Relaxed point defects in Cu2HgGeSeS3 (Cm)

Each is one defect in a periodic cell, named by the atoms that it adds and removes. Nearby atoms may have rearranged, and its site needn't be the most stable one. Unless it was free, the lattice is the bulk crystal's, which may come from another functional.

Cr in place of one Cu atom (CrCu11Ge6Hg6S18Se6, charge +2, atomic moments summing to 2.5 μB), relaxed in r2SCAN:
48
Lattice="3.8917 -7.877 -5.3233 4.0042 -7.877 5.317 -7.8959 -7.877 0.0063" pbc="T T T"
S 1.879 -9.678 -4.168
S -1.991 -13.562 -4.077
Hg -1.987 -15.861 -2.67
Hg 1.975 -11.861 -2.737
Ge -2.025 -11.742 -2.703
Ge 1.896 -7.936 -2.738
Se -0.171 -19.648 -1.303
S 0.138 -15.756 -1.311
S -3.791 -11.812 -1.302
S 4.094 -11.823 -1.304
S 0.149 -7.871 -1.311
Se -0.191 -3.919 -1.254
Se 3.711 -15.744 -1.244
Se -0.178 -11.791 -1.228
Se -4.164 -7.873 -1.241
Se 3.737 -7.856 -1.238
Cr 0.038 -21.767 -0.028
Cu 3.938 -17.841 -0.006
Cu 0.029 -17.617 0.015
Cu 0.019 -13.896 -0.005
Cu -3.933 -13.662 0.012
Cu 3.937 -13.676 0.012
Cu -3.962 -9.953 0.001
Cu 3.961 -9.958 -0.008
Cu -0.005 -9.719 0.013
Cu -0.019 -6.011 -0.005
Cu -3.956 -5.815 0.013
Cu -0.038 -1.833 -0.001
S -1.989 -17.529 1.14
S -1.98 -13.969 1.139
S -5.944 -10.057 1.143
S 1.97 -10.06 1.127
S -2.011 -9.655 1.146
S -1.994 -6.12 1.145
S 1.953 -5.715 1.125
S 1.975 -17.892 1.163
S 5.882 -13.99 1.152
S 1.953 -13.59 1.165
Ge -1.958 -15.747 2.527
Hg -1.788 -11.803 2.51
Hg 1.882 -7.905 2.473
Ge 1.903 -3.962 2.537
Hg -1.898 -19.666 2.619
Hg 2.033 -15.733 2.599
Ge 1.96 -11.812 2.562
Ge -2.014 -7.886 2.563
S -3.804 -15.796 3.919
S 0.227 -11.828 4.033

Mn in place of one Cu atom (Cu11Ge6Hg6MnS18Se6, charge +4, atomic moments summing to 3.7 μB), loosely relaxed in r2SCAN:
48
Lattice="3.8917 -7.877 -5.3233 4.0042 -7.877 5.317 -7.8959 -7.877 0.0063" pbc="T T T"
S 1.888 -9.671 -4.154
S -1.955 -13.593 -4.084
Hg 1.989 -11.849 -2.755
Hg -1.949 -15.847 -2.698
Ge -2.031 -11.775 -2.73
Ge 1.882 -7.92 -2.726
Se -0.174 -19.584 -1.329
S 0.153 -15.737 -1.31
S -3.799 -11.821 -1.3
S 4.092 -11.816 -1.32
S 0.13 -7.892 -1.293
Se 3.748 -15.743 -1.235
Se -0.177 -11.787 -1.242
Se -4.139 -7.866 -1.248
Se 3.756 -7.858 -1.248
Se -0.195 -3.941 -1.25
Mn -0.017 -21.756 -0.011
Cu 3.942 -17.83 -0.006
Cu 0.016 -17.583 0.035
Cu -0.015 -13.87 -0.027
Cu -3.959 -13.681 0.021
Cu 3.88 -13.666 -0.007
Cu -3.966 -9.953 -0.016
Cu 3.938 -9.947 -0.034
Cu -0.011 -9.746 0.034
Cu -0.01 -6.015 -0.014
Cu -3.921 -5.808 -0.01
Cu -0.04 -1.885 0.01
S -1.996 -17.543 1.123
S -1.987 -13.986 1.142
S 1.972 -10.052 1.144
S -5.95 -10.043 1.134
S -1.978 -6.107 1.149
S 1.947 -5.72 1.14
S 1.97 -17.894 1.159
S 5.803 -13.977 1.225
S 1.918 -13.592 1.156
S -2.012 -9.659 1.153
Ge -1.951 -15.779 2.527
Hg -1.835 -11.824 2.539
Hg 1.962 -7.898 2.525
Ge 1.939 -3.94 2.542
Hg -1.907 -19.633 2.619
Hg 2.043 -15.744 2.579
Ge 1.967 -11.827 2.565
Ge -1.984 -7.882 2.566
S -3.749 -15.85 3.923
S 0.221 -11.809 4.011

Mn in place of one Cu atom (Cu11Ge6Hg6MnS18Se6, charge +2, atomic moments summing to 3.7 μB), loosely relaxed in r2SCAN:
48
Lattice="3.8917 -7.877 -5.3233 4.0042 -7.877 5.317 -7.8959 -7.877 0.0063" pbc="T T T"
S 1.886 -9.67 -4.162
S -1.969 -13.594 -4.09
Hg -1.954 -15.854 -2.683
Hg 1.975 -11.855 -2.748
Ge -2.031 -11.778 -2.725
Ge 1.876 -7.934 -2.722
Se -0.185 -19.586 -1.335
S 0.158 -15.741 -1.308
S -3.793 -11.819 -1.303
S 4.092 -11.816 -1.317
S 0.137 -7.89 -1.292
Se 3.735 -15.744 -1.242
Se -0.184 -11.788 -1.242
Se -4.138 -7.866 -1.249
Se 3.748 -7.855 -1.249
Se -0.202 -3.937 -1.247
Mn -0.022 -21.752 -0.014
Cu 3.948 -17.832 -0.007
Cu 0.017 -17.581 0.038
Cu -0.001 -13.877 -0.022
Cu -3.955 -13.669 0.022
Cu 3.897 -13.662 -0.005
Cu -3.956 -9.951 -0.016
Cu 3.948 -9.949 -0.026
Cu -0.007 -9.738 0.032
Cu -0.004 -6.018 -0.011
Cu -3.926 -5.804 0
Cu -0.035 -1.872 0.016
S -1.994 -17.539 1.129
S -1.985 -13.981 1.134
S 1.972 -10.054 1.14
S -5.945 -10.05 1.128
S -2.009 -9.651 1.147
S -1.977 -6.116 1.145
S 1.948 -5.718 1.137
S 1.97 -17.906 1.157
S 5.807 -13.987 1.226
S 1.928 -13.59 1.156
Ge -1.946 -15.766 2.524
Hg -1.824 -11.819 2.526
Hg 1.952 -7.9 2.519
Ge 1.918 -3.943 2.532
Hg -1.913 -19.635 2.635
Hg 2.049 -15.745 2.581
Ge 1.962 -11.824 2.563
Ge -1.996 -7.884 2.56
S -3.747 -15.844 3.924
S 0.222 -11.814 4.017

Mn in place of one Cu atom (Cu11Ge6Hg6MnS18Se6, atomic moments summing to 3.8 μB), loosely relaxed in r2SCAN:
48
Lattice="3.8917 -7.877 -5.3233 4.0042 -7.877 5.317 -7.8959 -7.877 0.0063" pbc="T T T"
S 1.885 -9.674 -4.173
S -1.966 -13.583 -4.118
Hg -1.988 -15.814 -2.709
Ge -2.032 -11.757 -2.726
Hg 1.989 -11.826 -2.73
Ge 1.873 -7.922 -2.731
Se -0.174 -19.622 -1.257
S 0.145 -15.756 -1.315
Se 3.72 -15.755 -1.259
S -3.808 -11.822 -1.305
S 4.074 -11.814 -1.302
Se -4.144 -7.87 -1.27
S 0.154 -7.893 -1.262
Se -0.206 -3.944 -1.254
Se -0.175 -11.818 -1.231
Se 3.731 -7.869 -1.238
Mn 0.016 -21.763 -0.002
Cu 3.957 -17.842 -0.012
Cu 0.01 -13.909 0.003
Cu -3.948 -13.675 0.013
Cu 3.901 -13.678 -0.02
Cu -3.947 -9.953 -0.03
Cu 3.951 -9.964 -0.002
Cu -0.016 -9.762 0.034
Cu 0.002 -6.021 0.015
Cu -3.912 -5.809 -0.011
Cu -0.027 -1.874 0.025
Cu 0.027 -17.584 0.058
S -1.995 -17.528 1.13
S -1.986 -13.979 1.129
S 1.962 -10.06 1.144
S -5.934 -9.996 1.101
S -2.014 -9.654 1.147
S 1.96 -5.718 1.134
S 1.991 -17.878 1.16
S 5.829 -13.982 1.173
S 1.941 -13.593 1.16
S -1.983 -6.107 1.15
Ge -1.96 -15.758 2.524
Hg 1.952 -7.877 2.49
Ge 1.921 -3.91 2.533
Hg -1.916 -19.663 2.612
Hg 2.072 -15.737 2.602
Hg -1.875 -11.824 2.55
Ge 1.951 -11.822 2.558
Ge -2.011 -7.878 2.558
S -3.762 -15.842 3.92
S 0.212 -11.818 4.007

Mn in place of one Cu atom (Cu11Ge6Hg6MnS18Se6, charge +1, atomic moments summing to 4.6 μB), relaxed in r2SCAN:
48
Lattice="3.8917 -7.877 -5.3233 4.0042 -7.877 5.317 -7.8959 -7.877 0.0063" pbc="T T T"
S 1.888 -9.662 -4.165
S -1.968 -13.587 -4.099
Hg -1.958 -15.851 -2.678
Ge -2.036 -11.767 -2.729
Hg 1.97 -11.848 -2.746
Ge 1.88 -7.924 -2.726
Se -0.19 -19.586 -1.339
S 0.16 -15.745 -1.311
S -3.788 -11.822 -1.303
S 4.091 -11.815 -1.32
Se -4.142 -7.876 -1.254
S 0.144 -7.892 -1.294
Se 3.727 -15.75 -1.244
Se -0.193 -11.798 -1.243
Se 3.744 -7.861 -1.249
Se -0.212 -3.942 -1.248
Mn -0.019 -21.749 -0.019
Cu 3.954 -17.84 0.003
Cu 0.018 -17.583 0.04
Cu 0.003 -13.893 -0.008
Cu -3.951 -13.675 0.021
Cu 3.9 -13.664 -0.011
Cu -3.951 -9.962 -0.005
Cu 3.951 -9.961 -0.013
Cu -0.005 -9.744 0.032
Cu 0.002 -6.031 0
Cu -3.92 -5.812 -0.007
Cu -0.029 -1.876 0.019
S -1.994 -17.531 1.127
S -1.988 -13.979 1.135
S 1.969 -10.051 1.138
S -5.945 -10.05 1.127
S -2.007 -9.651 1.146
S -1.979 -6.114 1.142
S 1.951 -5.715 1.136
S 1.97 -17.904 1.151
S 5.807 -13.977 1.218
S 1.932 -13.585 1.155
Ge -1.945 -15.76 2.523
Hg -1.82 -11.817 2.529
Hg 1.948 -7.894 2.524
Ge 1.909 -3.939 2.529
Hg -1.914 -19.625 2.643
Hg 2.05 -15.74 2.583
Ge 1.954 -11.814 2.559
Ge -1.999 -7.879 2.556
S -3.743 -15.843 3.925
S 0.223 -11.815 4.02

Mn in place of one Cu atom (Cu11Ge6Hg6MnS18Se6, charge +3, atomic moments summing to 4.6 μB), loosely relaxed in r2SCAN:
48
Lattice="3.8917 -7.877 -5.3233 4.0042 -7.877 5.317 -7.8959 -7.877 0.0063" pbc="T T T"
S 1.885 -9.672 -4.16
S -1.962 -13.596 -4.088
Hg 1.981 -11.852 -2.753
Hg -1.95 -15.855 -2.692
Ge -2.026 -11.782 -2.723
Ge 1.876 -7.936 -2.719
Se -0.184 -19.584 -1.33
S 0.154 -15.74 -1.305
S -3.796 -11.82 -1.305
S 4.092 -11.818 -1.316
S 0.132 -7.891 -1.29
Se 3.745 -15.741 -1.243
Se -0.178 -11.782 -1.238
Se -4.139 -7.863 -1.239
Se 3.754 -7.851 -1.246
Se -0.196 -3.936 -1.246
Mn -0.02 -21.753 -0.015
Cu 3.942 -17.829 -0.016
Cu 0.019 -17.578 0.041
Cu -0.007 -13.868 -0.029
Cu -3.961 -13.668 0.023
Cu 3.883 -13.666 -0.007
Cu -3.957 -9.955 -0.018
Cu 3.946 -9.944 -0.037
Cu -0.01 -9.737 0.034
Cu -0.004 -6.014 -0.019
Cu -3.918 -5.796 -0.002
Cu -0.038 -1.877 0.017
S -1.993 -17.54 1.126
S -1.983 -13.978 1.135
S -5.946 -10.054 1.132
S 1.974 -10.054 1.137
S -1.972 -6.113 1.149
S 1.945 -5.721 1.139
S 1.972 -17.904 1.162
S 5.805 -13.989 1.229
S 1.923 -13.595 1.156
S -2.009 -9.649 1.151
Ge -1.947 -15.771 2.524
Hg -1.84 -11.821 2.532
Hg 1.957 -7.905 2.517
Ge 1.926 -3.947 2.538
Hg -1.913 -19.636 2.625
Hg 2.041 -15.746 2.585
Ge 1.968 -11.826 2.561
Ge -1.995 -7.885 2.565
S -3.749 -15.85 3.923
S 0.22 -11.81 4.007

Nb in place of one Cu atom (Cu11Ge6Hg6NbS18Se6, charge +4), relaxed in r2SCAN:
48
Lattice="3.8917 -7.877 -5.3233 4.0042 -7.877 5.317 -7.8959 -7.877 0.0063" pbc="T T T"
S -2.054 -13.598 -4.147
S 1.866 -9.692 -4.134
Hg 1.925 -11.917 -2.744
Ge -2.045 -11.701 -2.684
Ge 1.885 -8 -2.67
Hg -1.971 -16.034 -2.582
Se -0.194 -19.633 -1.363
S 0.143 -15.757 -1.296
S -3.8 -11.828 -1.294
S 4.068 -11.788 -1.334
Se -4.117 -7.916 -1.274
S 0.146 -7.889 -1.265
Se 3.713 -15.748 -1.208
Se -0.205 -11.78 -1.207
Se 3.747 -7.843 -1.221
Se -0.19 -3.906 -1.234
Nb -0.041 -21.709 -0.043
Cu 3.966 -17.845 -0.002
Cu 0.06 -17.619 0.048
Cu 0.037 -13.882 -0.012
Cu -3.924 -13.66 0.019
Cu 3.945 -13.625 -0.033
Cu -3.967 -9.966 -0.001
Cu 3.943 -9.941 -0.03
Cu -0.034 -6.016 0.013
Cu -3.964 -5.886 -0.029
Cu -0.101 -1.795 -0.001
Cu 0.012 -9.734 0.097
S -1.988 -17.514 1.082
S -1.968 -13.941 1.119
S -5.97 -10.067 1.084
S -2.017 -6.138 1.136
S 1.953 -5.741 1.101
S 1.996 -17.894 1.151
S 5.867 -13.975 1.2
S 1.98 -13.579 1.165
S 2.002 -10.061 1.155
S -2.032 -9.661 1.161
Hg 1.793 -7.902 2.429
Ge -1.851 -15.737 2.458
Hg -1.666 -11.792 2.459
Ge 1.816 -3.97 2.464
Hg 2.095 -15.714 2.573
Ge 1.975 -11.823 2.582
Ge -2.005 -7.887 2.577
Hg -1.913 -19.487 2.697
S -3.72 -15.758 3.952
S 0.25 -11.846 4.062

Nb in place of one Cu atom (Cu11Ge6Hg6NbS18Se6, charge +2, atomic moments summing to 1.6 μB), relaxed in r2SCAN:
48
Lattice="3.8917 -7.877 -5.3233 4.0042 -7.877 5.317 -7.8959 -7.877 0.0063" pbc="T T T"
S 1.877 -9.664 -4.161
S -1.981 -13.605 -4.098
Hg 1.97 -11.867 -2.758
Ge -2.027 -11.747 -2.715
Ge 1.869 -7.951 -2.699
Hg -1.957 -15.92 -2.642
Se -0.167 -19.586 -1.348
S 0.157 -15.739 -1.301
S -3.78 -11.819 -1.298
S 4.091 -11.808 -1.325
Se -4.14 -7.885 -1.265
S 0.141 -7.906 -1.267
Se 3.714 -15.753 -1.233
Se -0.183 -11.796 -1.235
Se 3.742 -7.858 -1.243
Se -0.204 -3.934 -1.233
Nb -0.048 -21.737 -0.028
Cu 3.942 -17.845 0.008
Cu 0.034 -17.588 0.034
Cu 0.022 -13.883 0.001
Cu -3.927 -13.67 0.008
Cu 3.905 -13.653 -0.032
Cu -3.962 -9.958 -0.003
Cu 3.948 -9.959 -0.012
Cu -0.005 -6.029 0.002
Cu -3.937 -5.84 -0.015
Cu -0.056 -1.852 0.011
Cu -0.001 -9.757 0.056
S -1.987 -17.534 1.108
S -1.976 -13.967 1.131
S -5.958 -10.053 1.113
S 1.982 -10.061 1.148
S -2.022 -9.65 1.147
S -1.991 -6.123 1.136
S 1.962 -5.716 1.115
S 1.97 -17.897 1.157
S 5.791 -13.964 1.23
S 1.952 -13.585 1.16
Ge -1.923 -15.758 2.495
Hg -1.738 -11.798 2.486
Hg 1.86 -7.89 2.461
Ge 1.892 -3.945 2.507
Hg 2.069 -15.726 2.59
Ge 1.961 -11.821 2.573
Ge -2.006 -7.879 2.563
Hg -1.905 -19.563 2.68
S -3.753 -15.835 3.918
S 0.236 -11.825 4.045

Nb in place of one Cu atom (Cu11Ge6Hg6NbS18Se6), loosely relaxed in r2SCAN:
48
Lattice="3.8917 -7.877 -5.3233 4.0042 -7.877 5.317 -7.8959 -7.877 0.0063" pbc="T T T"
S 1.736 -9.747 -4.084
S -1.891 -13.485 -3.974
Hg 1.991 -11.941 -2.739
Ge -1.924 -11.621 -2.684
Ge 1.751 -7.956 -2.697
Hg -1.941 -15.848 -2.565
Hg -2.15 -7.833 -2.515
Se 3.944 -15.774 -1.44
S -3.773 -11.745 -1.378
Se -4.462 -7.861 -1.398
Se -0.084 -19.713 -1.348
S 0.273 -15.784 -1.323
S 4.114 -11.879 -1.335
Se 3.664 -7.873 -1.262
Se -0.128 -11.78 -1.165
S 0.066 -7.906 -1.215
Se -0.192 -3.866 -1.224
Cu 3.916 -17.818 -0.117
Cu 3.883 -13.769 -0.105
Cu -3.944 -13.618 -0.075
Cu 3.926 -10.005 -0.052
Cu -4.038 -9.866 -0.077
Cu -3.959 -5.895 -0.101
Cu 0.121 -17.67 -0.023
Cu 0.117 -13.936 -0.022
Cu 0 -5.998 -0.005
Cu 0.004 -9.736 0.1
Cu -0.125 -1.961 0.268
Nb -0.109 -21.485 0.412
S -1.946 -17.51 0.908
S -1.939 -13.942 0.927
S 1.982 -10.08 1.148
S -2.072 -9.645 1.115
S -2.017 -6.136 1.095
S 1.962 -5.685 1.07
S 2.028 -17.801 1.16
S 1.993 -13.649 1.183
S -5.949 -10.024 1.177
S 5.629 -13.851 1.397
Ge -2.461 -15.718 2.316
Hg -1.746 -11.875 2.36
Ge 1.993 -11.83 2.534
Ge -1.894 -7.897 2.526
Hg 2.576 -7.854 2.524
Ge 1.939 -3.97 2.507
Hg -1.93 -19.311 2.62
S 0.233 -11.851 3.978
S -3.831 -15.593 4.829

Nb in place of one Cu atom (Cu11Ge6Hg6NbS18Se6, charge -2), loosely relaxed in r2SCAN:
48
Lattice="3.8917 -7.877 -5.3233 4.0042 -7.877 5.317 -7.8959 -7.877 0.0063" pbc="T T T"
Nb -4.219 -13.707 -4.065
S 1.715 -9.938 -4.114
S -1.705 -13.592 -3.79
Hg -1.645 -16.266 -2.728
Hg 2.225 -12.086 -2.672
Ge -1.798 -11.636 -2.691
Ge 1.604 -8.187 -2.72
Hg -2.229 -7.699 -2.458
S -3.724 -11.751 -1.56
Se 3.717 -7.779 -1.645
Se 4.001 -15.769 -1.522
S 4.32 -11.889 -1.404
Se -4.597 -7.837 -1.413
Se -0.151 -3.778 -1.391
S 0.342 -15.715 -1.31
Se 0.009 -11.721 -1.187
S -0.013 -7.999 -1.157
Se -0.093 -19.752 -0.333
Cu 3.942 -17.829 -0.209
Cu 3.854 -13.754 -0.193
Cu -3.995 -13.605 -0.207
Cu -3.981 -5.85 -0.162
Cu -0.052 -5.919 -0.165
Cu 0.031 -13.846 -0.056
Cu 3.955 -10.038 -0.14
Cu -4.014 -9.929 -0.138
Cu -0.205 -1.891 0.142
Cu 0.252 -17.421 0.181
Cu -0.055 -9.777 0.212
S -1.972 -17.117 0.698
S -2.008 -13.753 0.906
S 1.916 -5.764 0.908
S -6.024 -10.165 0.962
S -2.021 -6.154 1.019
S 1.943 -13.611 1.14
S 2.026 -9.991 1.12
S -2.124 -9.763 1.193
S 2.196 -17.703 1.266
S 5.279 -14.114 1.581
Hg -1.995 -19.292 2.106
Ge -2.482 -15.542 2.21
Ge -5.513 -11.951 2.423
Ge -1.855 -7.924 2.443
Ge 1.959 -11.774 2.487
Hg 2.752 -7.729 2.523
Hg -2.385 -12.037 2.863
S 0.166 -11.842 3.852
S -3.911 -15.406 5.111

Nb in place of one Cu atom (Cu11Ge6Hg6NbS18Se6, charge -4), loosely relaxed in r2SCAN:
48
Lattice="3.8917 -7.877 -5.3233 4.0042 -7.877 5.317 -7.8959 -7.877 0.0063" pbc="T T T"
S -1.975 -13.07 -4.534
Nb -4.173 -14.149 -4.11
S 1.827 -9.856 -4.003
Ge -1.991 -11.567 -2.908
Hg 1.89 -12.063 -2.785
Ge 2.332 -7.996 -2.651
Hg -2.24 -15.421 -2.588
Hg -1.891 -7.802 -2.434
Se 3.935 -15.775 -1.549
S 4.075 -11.89 -1.468
S -3.776 -11.794 -1.474
S 0.091 -15.828 -1.441
Se -4.23 -7.897 -1.368
S 0.328 -7.925 -1.372
Se -0.236 -19.843 -1.252
Se -0.267 -11.842 -1.291
Se -0.269 -3.95 -1.254
Se 3.522 -8.046 -0.612
Cu 3.738 -13.799 -0.248
Cu 0.095 -17.682 -0.126
Cu 4.02 -17.701 -0.083
Cu 0.017 -14.035 -0.075
Cu -3.866 -13.592 -0.114
Cu -3.996 -9.945 -0.061
Cu 0.036 -6.107 -0.05
Cu -3.874 -5.883 -0.14
Cu 0.043 -9.749 -0.028
Cu 4.075 -10.285 0.054
Cu -0.023 -2.127 0.315
S -1.879 -17.476 1.023
S -1.938 -13.902 1.049
S 1.97 -5.591 0.991
S 2.03 -17.639 1.076
S 1.886 -13.721 1.114
S 1.976 -10.24 1.067
S -2.003 -9.726 1.083
S -1.974 -6.237 1.061
S 5.417 -13.624 1.222
S -5.851 -10.005 1.265
Ge -2.403 -15.701 2.529
Ge 1.909 -11.901 2.47
Ge -1.981 -7.986 2.536
Ge 1.984 -3.971 2.479
Hg -2.019 -19.383 2.585
Hg -1.953 -11.876 2.57
Hg 2.673 -7.837 2.569
S 0.225 -11.798 3.967
S -3.826 -15.706 5.008

Nb in place of one Cu atom (Cu11Ge6Hg6NbS18Se6, charge -3, atomic moments summing to 0.8 μB), loosely relaxed in r2SCAN:
48
Lattice="3.8917 -7.877 -5.3233 4.0042 -7.877 5.317 -7.8959 -7.877 0.0063" pbc="T T T"
S -1.986 -13.076 -4.519
Nb -4.187 -14.182 -4.149
S 1.794 -9.875 -4.018
Ge -1.995 -11.582 -2.879
Hg 1.891 -12.065 -2.781
Ge 2.271 -8.006 -2.692
Hg -2.212 -15.434 -2.618
Hg -1.965 -7.8 -2.432
S 0.16 -15.838 -1.454
Se 3.951 -15.783 -1.51
S 4.059 -11.875 -1.442
S -3.768 -11.787 -1.439
S 0.286 -7.91 -1.383
Se -0.252 -11.83 -1.272
Se -4.328 -7.905 -1.349
Se -0.227 -19.862 -1.23
Se -0.242 -3.95 -1.244
Se 3.522 -8.027 -0.674
Cu 3.743 -13.786 -0.234
Cu 3.97 -17.755 -0.084
Cu 0.107 -17.694 -0.138
Cu 0.036 -14.031 -0.113
Cu -3.866 -13.599 -0.093
Cu -3.877 -5.895 -0.129
Cu -3.987 -9.949 -0.021
Cu 0.093 -9.736 -0.035
Cu 0.073 -6.091 -0.049
Cu 4.064 -10.245 0.068
Cu -0.043 -2.126 0.32
S -1.862 -17.474 1.001
S -1.907 -13.899 1.024
S -1.954 -6.23 1.048
S 2.01 -17.652 1.111
S 1.891 -13.702 1.12
S 1.995 -10.193 1.133
S -1.969 -9.716 1.08
S 1.987 -5.625 1.059
S 5.438 -13.574 1.23
S -5.866 -10.031 1.268
Ge -2.389 -15.694 2.432
Ge 1.922 -11.905 2.502
Ge -1.93 -7.972 2.514
Hg 2.674 -7.839 2.467
Ge 1.975 -3.964 2.525
Hg -1.98 -19.348 2.62
Hg -1.968 -11.866 2.57
S 0.212 -11.824 3.968
S 3.991 -7.857 4.928

Nb in place of one Cu atom (Cu11Ge6Hg6NbS18Se6, charge -1, atomic moments summing to 0.7 μB), loosely relaxed in r2SCAN:
48
Lattice="3.8917 -7.877 -5.3233 4.0042 -7.877 5.317 -7.8959 -7.877 0.0063" pbc="T T T"
S 1.76 -9.792 -4.077
S -1.839 -13.477 -3.938
Hg 1.956 -11.964 -2.739
Ge -1.931 -11.614 -2.672
Ge 1.737 -7.927 -2.742
Hg -1.983 -15.847 -2.534
Hg -2.108 -7.854 -2.475
Se 3.958 -15.79 -1.465
Se -0.101 -19.705 -1.362
S 4.093 -11.875 -1.355
S -3.782 -11.739 -1.373
Se -4.412 -7.853 -1.381
S 0.256 -15.791 -1.319
Se -0.199 -3.865 -1.25
S 0.076 -7.906 -1.19
Se 3.645 -7.87 -1.244
Se -0.147 -11.789 -1.147
Cu 3.852 -13.793 -0.155
Cu 3.944 -17.801 -0.107
Cu -3.941 -13.612 -0.076
Cu 3.936 -10.017 -0.067
Cu -4.025 -9.859 -0.068
Cu -3.94 -5.879 -0.097
Cu 0.117 -17.673 -0.021
Cu 0.102 -13.96 -0.008
Cu 0.002 -5.982 -0.01
Cu -0.015 -9.742 0.109
Cu -0.12 -1.941 0.238
Nb -0.081 -21.437 0.447
S -1.953 -17.482 0.91
S -1.952 -13.955 0.954
S 1.97 -10.149 1.107
S -2.076 -9.657 1.133
S -2.004 -6.152 1.1
S 1.957 -5.64 1.053
S 2.037 -17.806 1.155
S 1.991 -13.688 1.185
S -5.952 -9.995 1.172
S 5.631 -13.777 1.306
Ge -2.473 -15.727 2.376
Hg -1.758 -11.894 2.368
Ge 1.974 -11.857 2.52
Ge -1.904 -7.905 2.543
Hg 2.621 -7.882 2.496
Ge 1.919 -3.95 2.492
Hg -1.944 -19.326 2.576
S 0.22 -11.85 3.979
S -3.777 -15.545 4.885

Nb in place of one Cu atom (Cu11Ge6Hg6NbS18Se6, charge +1, atomic moments summing to 0.8 μB), loosely relaxed in r2SCAN:
48
Lattice="3.8917 -7.877 -5.3233 4.0042 -7.877 5.317 -7.8959 -7.877 0.0063" pbc="T T T"
S 1.876 -9.66 -4.171
S -1.977 -13.623 -4.116
Hg 2 -11.828 -2.755
Hg -1.967 -15.888 -2.677
Ge -1.993 -11.76 -2.72
Ge 1.859 -7.925 -2.707
Se -0.126 -19.578 -1.308
Se 3.722 -15.754 -1.263
S 0.157 -15.74 -1.315
S -3.764 -11.807 -1.302
S 4.106 -11.808 -1.337
Se -4.143 -7.861 -1.295
Se -0.174 -3.935 -1.261
Se -0.152 -11.794 -1.224
S 0.153 -7.923 -1.228
Se 3.738 -7.869 -1.24
Cu 3.892 -13.66 -0.066
Nb -0.022 -21.728 -0.047
Cu 3.95 -17.844 -0.01
Cu 0.07 -17.564 0.047
Cu 0.042 -13.885 -0.005
Cu -3.923 -13.669 0
Cu 3.961 -9.968 -0.016
Cu -3.956 -9.927 -0.039
Cu -0.009 -6.019 -0.006
Cu -3.921 -5.83 -0.019
Cu -0.052 -1.87 0.007
Cu 0.005 -9.773 0.081
S -1.964 -17.547 1.084
S -1.958 -13.97 1.101
S -5.951 -10.02 1.075
S -2.026 -9.65 1.146
S -1.985 -6.108 1.147
S 1.959 -5.696 1.093
S 2.002 -17.88 1.166
S 5.809 -13.961 1.16
S 1.964 -13.587 1.165
S 2 -10.045 1.163
Hg 1.896 -7.84 2.448
Ge -1.946 -15.767 2.475
Hg -1.773 -11.814 2.487
Ge 1.942 -3.909 2.5
Hg -1.872 -19.619 2.621
Hg 2.097 -15.721 2.622
Ge 1.979 -11.815 2.568
Ge -2.009 -7.877 2.552
S -3.766 -15.835 3.93
S 0.244 -11.827 4.024

Nb in place of one Cu atom (Cu11Ge6Hg6NbS18Se6, charge +3, atomic moments summing to 0.8 μB), loosely relaxed in r2SCAN:
48
Lattice="3.8917 -7.877 -5.3233 4.0042 -7.877 5.317 -7.8959 -7.877 0.0063" pbc="T T T"
S 1.867 -9.678 -4.15
S -2.049 -13.61 -4.096
Hg 1.952 -11.889 -2.744
Ge -2.031 -11.716 -2.703
Ge 1.882 -7.983 -2.679
Hg -1.973 -15.997 -2.601
Se -0.17 -19.623 -1.388
S 0.146 -15.758 -1.302
S -3.784 -11.825 -1.292
S 4.083 -11.806 -1.321
Se -4.124 -7.903 -1.267
S 0.148 -7.89 -1.26
Se 3.711 -15.75 -1.215
Se -0.192 -11.789 -1.226
Se 3.745 -7.859 -1.218
Se -0.19 -3.909 -1.237
Nb -0.055 -21.727 -0.052
Cu 3.948 -17.858 0.003
Cu 0.041 -17.614 0.031
Cu 0.042 -13.887 -0.012
Cu -3.921 -13.667 0.018
Cu 3.941 -13.641 -0.014
Cu -3.96 -9.959 -0.002
Cu 3.942 -9.962 -0.014
Cu -0.027 -6.01 0.013
Cu -3.975 -5.874 -0.005
Cu -0.088 -1.804 -0.012
Cu 0.005 -9.739 0.075
S 1.978 -17.894 1.148
S -1.988 -17.524 1.094
S -1.96 -13.953 1.117
S -5.969 -10.054 1.086
S -2.014 -6.131 1.135
S 1.958 -5.719 1.104
S 5.847 -13.964 1.246
S 1.972 -13.582 1.168
S 1.987 -10.062 1.158
S -2.025 -9.652 1.158
Hg 1.796 -7.887 2.42
Ge -1.874 -15.742 2.471
Hg -1.677 -11.792 2.451
Ge 1.848 -3.947 2.483
Hg 2.09 -15.726 2.585
Ge 1.972 -11.823 2.582
Ge -2.01 -7.88 2.571
Hg -1.898 -19.504 2.704
S -3.742 -15.782 3.903
S 0.243 -11.85 4.059
